Relaxed structures: Al4HfZr2C6

Films of Al4HfZr2C6 were cut with (0001) or (10-11) faces. Each has the bulk's composition, and bare surfaces. Indices refer to the conventional cell of the ordered crystal (R-3m). The in-plane lattice was held at the bulk's, and all atoms relaxed.

The (0001) surface of Al4HfZr2C6 (R-3m), 16.3 Å film, relaxed in r2SCAN:
13
Lattice="3.3315 0 0 -1.6657 2.8851 0 0 0 27.4094" pbc="T T F"
Al 1.666 0.962 6.547
C 0 0 6.751
Al 0 0 8.712
C 1.666 0.962 9.614
Zr 0 1.923 11.019
C 0 0 12.372
Hf 1.666 0.962 13.705
C 0 1.923 15.037
Zr 0 0 16.391
C 1.666 0.962 17.795
Al 0 1.923 18.697
C 0 1.923 20.659
Al 1.666 0.962 20.862

The (0001) surface of Al4HfZr2C6 (R-3m), 16.3 Å film, relaxed in PBEsol:
13
Lattice="3.3181 0 0 -1.6591 2.8736 0 0 0 27.4094" pbc="T T F"
Al 1.659 0.958 6.598
C 0 0 6.796
Al 0 0 8.765
C 1.659 0.958 9.657
Zr 0 1.916 11.049
C 0 0 12.384
Hf 1.659 0.958 13.705
C 0 1.916 15.025
Zr 0 0 16.36
C 1.659 0.958 17.752
Al 0 1.916 18.645
C 0 1.916 20.613
Al 1.659 0.958 20.812

The (10-11) surface of Al4HfZr2C6 (R-3m), 8.6 Å film, relaxed in r2SCAN:
39
Lattice="16.4618 0.002 0 -0.3375 3.3143 0 0 0 20.9618" pbc="T T F"
Zr 13.301 3.029 6.75
C 0.972 0.099 6.981
C 6.738 0.686 7.028
Al 4.865 0.495 7.109
Al 8.637 0.88 7.222
C 12.225 1.245 7.38
Hf 16.14 1.644 7.719
C 3.843 2.066 7.879
Al 6.619 2.348 8.022
C 9.064 2.597 7.981
Al 10.955 2.79 8.257
Zr 2.438 0.248 8.513
C 14.496 3.151 8.523
Zr 13.321 1.356 9.526
C 0.849 1.761 9.581
Al 4.531 2.136 9.834
C 6.453 2.331 10
Al 8.537 2.544 9.954
C 11.68 2.864 10.238
Hf 15.786 3.282 10.481
C 3.768 0.384 10.724
Al 6.911 0.704 11.008
C 8.995 0.916 10.961
Al 10.917 1.112 11.127
C 14.6 1.487 11.381
Zr 2.127 1.891 11.435
C 0.952 0.097 12.439
Zr 13.011 2.999 12.449
Al 4.493 0.458 12.704
Al 8.83 0.899 12.94
C 6.384 0.65 12.981
C 11.606 1.182 13.083
Hf 15.77 1.606 13.243
C 3.224 2.003 13.582
Al 6.812 2.368 13.739
C 8.71 2.561 13.934
Al 10.584 2.752 13.853
C 14.477 3.149 13.981
Zr 2.147 0.219 14.212

The (10-11) surface of Al4HfZr2C6 (R-3m), 8.6 Å film, relaxed in PBEsol:
39
Lattice="16.3765 0 0 -0.3361 3.301 0 0 0 20.9618" pbc="T T F"
Zr 13.265 3.018 6.752
C 0.981 0.1 6.993
C 6.681 0.68 7.009
Al 4.797 0.489 7.11
Al 8.587 0.874 7.208
C 12.191 1.241 7.378
Hf 16.056 1.635 7.737
C 3.794 2.054 7.898
Al 6.548 2.334 8.025
C 9.03 2.587 7.969
Al 10.928 2.78 8.251
C 14.444 3.138 8.531
Zr 2.42 0.246 8.569
Zr 13.272 1.352 9.508
C 0.844 1.754 9.589
Al 4.485 2.124 9.85
Al 8.499 2.533 9.934
C 6.412 2.321 10.005
C 11.649 2.854 10.234
Hf 15.704 3.267 10.481
C 3.719 0.379 10.727
Al 6.869 0.699 11.028
C 8.956 0.912 10.957
Al 10.884 1.108 11.112
C 14.524 1.479 11.373
Zr 2.096 1.881 11.453
C 0.924 0.094 12.431
Zr 12.948 2.986 12.392
Al 4.44 0.452 12.71
Al 8.82 0.898 12.937
C 6.338 0.645 12.992
C 11.574 1.179 13.064
Hf 15.688 1.598 13.225
C 3.177 1.991 13.584
Al 6.781 2.358 13.754
Al 10.571 2.744 13.852
C 8.687 2.552 13.952
C 14.387 3.133 13.969
Zr 2.103 0.214 14.21
